Relaxed structures from a DFT study of the step SiH3CH3(g) → SiH2CH3* + H* (at the two atoms of one dimer (bare Si and bare Ge)) on clean Si(001)-2×1

They can include metastable forms, forms that only their symmetry keeps from distorting, and reference structures, such as a clean host or a free molecule. Many lattices were held, and may come from another functional. Learned potentials proposed many of the starting structures, and made any amorphous part.

A slab (1 C, 1 Ge, 38 H and 112 Si atoms), relaxed in r2SCAN+rVV10 with the first 64 atoms held:
152
Lattice="15.3748 0 0 0 15.3748 0 0 0 23" pbc="T T F"
H 1.922 0.789 4.75
H 5.766 0.789 4.75
H 9.609 0.789 4.75
H 13.453 0.789 4.75
H 1.922 3.055 4.75
H 5.766 3.055 4.75
H 9.609 3.055 4.75
H 13.453 3.055 4.75
H 1.922 4.633 4.75
H 5.766 4.633 4.75
H 9.609 4.633 4.75
H 13.453 4.633 4.75
H 1.922 6.899 4.75
H 5.766 6.899 4.75
H 9.609 6.899 4.75
H 13.453 6.899 4.75
H 1.922 8.476 4.75
H 5.766 8.476 4.75
H 9.609 8.476 4.75
H 13.453 8.476 4.75
H 1.922 10.742 4.75
H 5.766 10.742 4.75
H 9.609 10.742 4.75
H 13.453 10.742 4.75
H 1.922 12.32 4.75
H 5.766 12.32 4.75
H 9.609 12.32 4.75
H 13.453 12.32 4.75
H 1.922 14.586 4.75
H 5.766 14.586 4.75
H 9.609 14.586 4.75
H 13.453 14.586 4.75
Si 1.922 1.922 5.718
Si 5.766 1.922 5.718
Si 9.609 1.922 5.718
Si 13.453 1.922 5.718
Si 1.922 5.766 5.718
Si 5.766 5.766 5.718
Si 9.609 5.766 5.718
Si 13.453 5.766 5.718
Si 1.922 9.609 5.718
Si 5.766 9.609 5.718
Si 9.609 9.609 5.718
Si 13.453 9.609 5.718
Si 1.922 13.453 5.718
Si 5.766 13.453 5.718
Si 9.609 13.453 5.718
Si 13.453 13.453 5.718
Si 0 1.922 7.077
Si 3.844 1.922 7.077
Si 7.687 1.922 7.077
Si 11.531 1.922 7.077
Si 0 5.766 7.077
Si 3.844 5.766 7.077
Si 7.687 5.766 7.077
Si 11.531 5.766 7.077
Si 0 9.609 7.077
Si 3.844 9.609 7.077
Si 7.687 9.609 7.077
Si 11.531 9.609 7.077
Si 0 13.453 7.077
Si 3.844 13.453 7.077
Si 7.687 13.453 7.077
Si 11.531 13.453 7.077
Si 3.909 0 8.43
Si 7.674 0 8.435
Si 11.596 0 8.43
Si 15.359 0 8.435
Si 3.863 3.843 8.434
Si 7.628 3.843 8.434
Si 11.544 3.842 8.434
Si 15.315 3.841 8.426
Si 3.907 7.687 8.431
Si 7.66 7.688 8.427
Si 11.588 7.688 8.427
Si 15.359 7.688 8.433
Si 3.864 11.531 8.434
Si 7.63 11.531 8.436
Si 11.544 11.532 8.435
Si 15.314 11.533 8.427
Si 1.955 0 9.688
Si 9.645 0.001 9.689
Si 1.892 3.843 9.684
Si 9.581 3.846 9.7
Si 1.953 7.688 9.688
Si 9.628 7.69 9.673
Si 1.892 11.531 9.684
Si 9.582 11.527 9.704
Si 5.795 0 9.888
Si 13.481 0 9.891
Si 5.739 3.846 9.891
Si 13.428 3.835 9.877
Si 5.788 7.687 9.891
Si 13.476 7.689 9.879
Si 5.741 11.528 9.892
Si 13.427 11.539 9.88
Si 1.921 1.923 11.012
Si 9.61 1.92 11.023
Si 1.92 5.764 11.011
Si 9.569 5.778 10.996
Si 1.921 9.611 11.013
Si 9.575 9.597 11.007
Si 1.921 13.452 11.011
Si 9.611 13.457 11.021
Si 5.764 1.921 11.296
Si 13.45 1.921 11.298
Si 5.772 5.764 11.3
Si 13.464 5.758 11.272
Si 5.774 9.61 11.301
Si 13.463 9.616 11.278
Si 5.765 13.454 11.295
Si 13.45 13.454 11.301
Si 3.736 1.819 12.547
Si 0.105 2.028 12.546
Si 0.103 5.655 12.544
Si 7.807 5.712 12.542
Si 11.417 5.794 12.472
Si 3.738 5.87 12.542
Si 3.74 9.505 12.543
Si 11.421 9.584 12.492
Si 0.105 9.72 12.545
Si 7.808 9.659 12.547
Si 0.106 13.345 12.546
Si 3.736 13.558 12.546
Si 11.427 1.801 12.563
Si 7.789 2.02 12.554
Si 7.79 13.356 12.552
Si 11.425 13.577 12.562
Si 0.989 -0.001 13.279
Si 8.68 0.001 13.295
Si 2.85 3.846 13.283
Si 10.502 3.809 13.27
Si 0.98 7.687 13.277
Si 2.853 11.53 13.281
Si 10.501 11.572 13.279
Si 8.323 7.683 13.73
Ge 10.771 7.686 13.817
Si 3.213 0.001 13.998
Si 10.907 0.002 14.027
Si 0.621 3.843 14.006
Si 8.29 3.861 13.971
Si 3.205 7.688 13.992
Si 0.626 11.532 14.006
Si 8.288 11.516 13.969
H 7.807 7.679 15.13
H 13.293 8.007 15.665
H 12.427 5.129 15.827
Si 11.898 7.545 15.905
C 11.88 5.779 16.517
H 10.858 5.402 16.607
H 11.255 8.472 16.871
H 12.359 5.704 17.497

A slab (1 C, 1 Ge, 38 H and 112 Si atoms), relaxed in rev-vdW-DF2 with the first 64 atoms held:
152
Lattice="15.3748 0 0 0 15.3748 0 0 0 23" pbc="T T F"
H 1.922 0.789 4.75
H 5.766 0.789 4.75
H 9.609 0.789 4.75
H 13.453 0.789 4.75
H 1.922 3.055 4.75
H 5.766 3.055 4.75
H 9.609 3.055 4.75
H 13.453 3.055 4.75
H 1.922 4.633 4.75
H 5.766 4.633 4.75
H 9.609 4.633 4.75
H 13.453 4.633 4.75
H 1.922 6.899 4.75
H 5.766 6.899 4.75
H 9.609 6.899 4.75
H 13.453 6.899 4.75
H 1.922 8.476 4.75
H 5.766 8.476 4.75
H 9.609 8.476 4.75
H 13.453 8.476 4.75
H 1.922 10.742 4.75
H 5.766 10.742 4.75
H 9.609 10.742 4.75
H 13.453 10.742 4.75
H 1.922 12.32 4.75
H 5.766 12.32 4.75
H 9.609 12.32 4.75
H 13.453 12.32 4.75
H 1.922 14.586 4.75
H 5.766 14.586 4.75
H 9.609 14.586 4.75
H 13.453 14.586 4.75
Si 1.922 1.922 5.718
Si 5.766 1.922 5.718
Si 9.609 1.922 5.718
Si 13.453 1.922 5.718
Si 1.922 5.766 5.718
Si 5.766 5.766 5.718
Si 9.609 5.766 5.718
Si 13.453 5.766 5.718
Si 1.922 9.609 5.718
Si 5.766 9.609 5.718
Si 9.609 9.609 5.718
Si 13.453 9.609 5.718
Si 1.922 13.453 5.718
Si 5.766 13.453 5.718
Si 9.609 13.453 5.718
Si 13.453 13.453 5.718
Si 0 1.922 7.077
Si 3.844 1.922 7.077
Si 7.687 1.922 7.077
Si 11.531 1.922 7.077
Si 0 5.766 7.077
Si 3.844 5.766 7.077
Si 7.687 5.766 7.077
Si 11.531 5.766 7.077
Si 0 9.609 7.077
Si 3.844 9.609 7.077
Si 7.687 9.609 7.077
Si 11.531 9.609 7.077
Si 0 13.453 7.077
Si 3.844 13.453 7.077
Si 7.687 13.453 7.077
Si 11.531 13.453 7.077
Si 3.909 0 8.443
Si 7.674 0.001 8.447
Si 11.597 0 8.443
Si 15.36 0 8.447
Si 3.862 3.843 8.446
Si 7.627 3.843 8.446
Si 11.543 3.842 8.445
Si 15.315 3.841 8.439
Si 3.906 7.687 8.444
Si 7.659 7.688 8.438
Si 11.589 7.687 8.439
Si 15.36 7.688 8.445
Si 3.863 11.531 8.446
Si 7.629 11.531 8.448
Si 11.543 11.532 8.446
Si 15.314 11.533 8.441
Si 1.953 0 9.714
Si 9.644 0.001 9.715
Si 1.893 3.844 9.711
Si 9.581 3.845 9.724
Si 1.952 7.688 9.716
Si 9.627 7.69 9.696
Si 1.893 11.531 9.712
Si 9.583 11.529 9.728
Si 5.796 0.001 9.908
Si 13.483 0 9.91
Si 5.738 3.846 9.91
Si 13.427 3.834 9.895
Si 5.789 7.688 9.912
Si 13.477 7.689 9.898
Si 5.739 11.528 9.911
Si 13.426 11.54 9.898
Si 9.566 5.778 11.03
Si 9.573 9.598 11.041
Si 1.921 13.452 11.049
Si 1.92 1.924 11.05
Si 9.608 1.92 11.06
Si 1.919 5.764 11.051
Si 1.921 9.611 11.052
Si 9.61 13.458 11.058
Si 5.763 1.922 11.323
Si 13.45 1.922 11.325
Si 5.772 5.764 11.329
Si 13.467 5.758 11.297
Si 5.774 9.61 11.329
Si 13.466 9.616 11.302
Si 5.764 13.454 11.322
Si 13.45 13.453 11.328
Si 11.422 5.793 12.509
Si 11.427 9.587 12.529
Si 3.74 1.81 12.593
Si 11.432 1.791 12.607
Si 0.098 2.038 12.592
Si 7.782 2.03 12.599
Si 0.098 5.645 12.591
Si 7.803 5.702 12.586
Si 3.743 5.88 12.59
Si 3.745 9.495 12.589
Si 0.099 9.729 12.592
Si 7.804 9.67 12.591
Si 0.1 13.335 12.592
Si 7.783 13.347 12.596
Si 3.741 13.568 12.592
Si 11.43 13.588 12.607
Si 0.989 -0.001 13.325
Si 8.679 0.001 13.342
Si 2.848 3.847 13.331
Si 10.496 3.804 13.316
Si 0.98 7.687 13.326
Si 2.851 11.53 13.329
Si 10.493 11.578 13.326
Si 8.311 7.683 13.776
Ge 10.774 7.687 13.869
Si 3.229 0.001 14.089
Si 10.924 0.003 14.115
Si 0.602 3.842 14.098
Si 8.268 3.862 14.062
Si 3.222 7.688 14.084
Si 0.608 11.532 14.097
Si 8.265 11.515 14.061
H 7.79 7.68 15.189
H 13.343 7.997 15.694
H 12.453 5.107 15.863
Si 11.936 7.542 15.955
C 11.914 5.763 16.568
H 10.881 5.391 16.668
H 11.306 8.478 16.939
H 12.407 5.681 17.551

A slab (1 C, 1 Ge, 38 H and 112 Si atoms), relaxed in PBEsol with the first 64 atoms held:
152
Lattice="15.3748 0 0 0 15.3748 0 0 0 23" pbc="T T F"
H 1.922 0.789 4.75
H 5.766 0.789 4.75
H 9.609 0.789 4.75
H 13.453 0.789 4.75
H 1.922 3.055 4.75
H 5.766 3.055 4.75
H 9.609 3.055 4.75
H 13.453 3.055 4.75
H 1.922 4.633 4.75
H 5.766 4.633 4.75
H 9.609 4.633 4.75
H 13.453 4.633 4.75
H 1.922 6.899 4.75
H 5.766 6.899 4.75
H 9.609 6.899 4.75
H 13.453 6.899 4.75
H 1.922 8.476 4.75
H 5.766 8.476 4.75
H 9.609 8.476 4.75
H 13.453 8.476 4.75
H 1.922 10.742 4.75
H 5.766 10.742 4.75
H 9.609 10.742 4.75
H 13.453 10.742 4.75
H 1.922 12.32 4.75
H 5.766 12.32 4.75
H 9.609 12.32 4.75
H 13.453 12.32 4.75
H 1.922 14.586 4.75
H 5.766 14.586 4.75
H 9.609 14.586 4.75
H 13.453 14.586 4.75
Si 1.922 1.922 5.718
Si 5.766 1.922 5.718
Si 9.609 1.922 5.718
Si 13.453 1.922 5.718
Si 1.922 5.766 5.718
Si 5.766 5.766 5.718
Si 9.609 5.766 5.718
Si 13.453 5.766 5.718
Si 1.922 9.609 5.718
Si 5.766 9.609 5.718
Si 9.609 9.609 5.718
Si 13.453 9.609 5.718
Si 1.922 13.453 5.718
Si 5.766 13.453 5.718
Si 9.609 13.453 5.718
Si 13.453 13.453 5.718
Si 0 1.922 7.077
Si 3.844 1.922 7.077
Si 7.687 1.922 7.077
Si 11.531 1.922 7.077
Si 0 5.766 7.077
Si 3.844 5.766 7.077
Si 7.687 5.766 7.077
Si 11.531 5.766 7.077
Si 0 9.609 7.077
Si 3.844 9.609 7.077
Si 7.687 9.609 7.077
Si 11.531 9.609 7.077
Si 0 13.453 7.077
Si 3.844 13.453 7.077
Si 7.687 13.453 7.077
Si 11.531 13.453 7.077
Si 3.915 0 8.43
Si 7.676 0 8.433
Si 11.604 0 8.43
Si 15.361 0 8.434
Si 3.863 3.843 8.433
Si 7.624 3.843 8.436
Si 11.542 3.842 8.433
Si 15.309 3.841 8.427
Si 3.914 7.687 8.432
Si 7.661 7.688 8.425
Si 11.595 7.687 8.428
Si 15.361 7.688 8.432
Si 3.864 11.531 8.433
Si 7.625 11.531 8.437
Si 11.542 11.532 8.434
Si 15.308 11.533 8.428
Si 1.958 0 9.687
Si 9.648 0.001 9.687
Si 1.891 3.843 9.684
Si 9.58 3.846 9.702
Si 1.956 7.688 9.688
Si 9.63 7.69 9.671
Si 1.891 11.531 9.685
Si 9.581 11.528 9.706
Si 5.801 0.001 9.887
Si 13.487 -0.001 9.891
Si 5.736 3.846 9.891
Si 13.423 3.834 9.877
Si 5.795 7.688 9.893
Si 13.482 7.689 9.88
Si 5.737 11.527 9.892
Si 13.421 11.54 9.88
Si 1.921 1.923 11.016
Si 9.609 1.918 11.027
Si 1.922 5.764 11.014
Si 9.571 5.779 11.001
Si 1.922 9.611 11.017
Si 9.577 9.596 11.011
Si 1.921 13.452 11.015
Si 9.61 13.459 11.024
Si 5.763 1.921 11.29
Si 13.45 1.921 11.294
Si 5.775 5.764 11.299
Si 13.47 5.758 11.267
Si 5.777 9.61 11.3
Si 13.468 9.617 11.274
Si 5.764 13.455 11.29
Si 13.449 13.454 11.297
Si 3.739 1.8 12.546
Si 0.102 2.044 12.545
Si 0.105 5.636 12.543
Si 7.808 5.698 12.544
Si 11.426 5.799 12.471
Si 3.743 5.888 12.541
Si 3.744 9.488 12.541
Si 11.428 9.582 12.491
Si 0.104 9.737 12.546
Si 7.809 9.676 12.549
Si 0.103 13.327 12.546
Si 7.785 13.339 12.549
Si 3.739 13.577 12.545
Si 11.431 1.779 12.562
Si 7.784 2.036 12.552
Si 11.428 13.599 12.561
Si 1.003 -0.001 13.232
Si 8.689 0 13.249
Si 2.84 3.846 13.235
Si 10.485 3.8 13.219
Si 0.996 7.687 13.229
Si 2.841 11.53 13.234
Si 10.48 11.583 13.227
Si 8.323 7.684 13.715
Ge 10.764 7.686 13.82
Si 3.211 0.001 14.027
Si 0.627 3.841 14.032
Si 8.29 3.86 13.996
Si 3.205 7.688 14.019
Si 0.63 11.533 14.034
Si 8.284 11.518 13.998
Si 10.902 0.002 14.056
H 7.813 7.68 15.134
H 13.268 8.029 15.705
H 12.384 5.127 15.863
Si 11.861 7.553 15.93
C 11.846 5.791 16.561
H 10.815 5.415 16.672
H 11.191 8.495 16.884
H 12.346 5.728 17.543
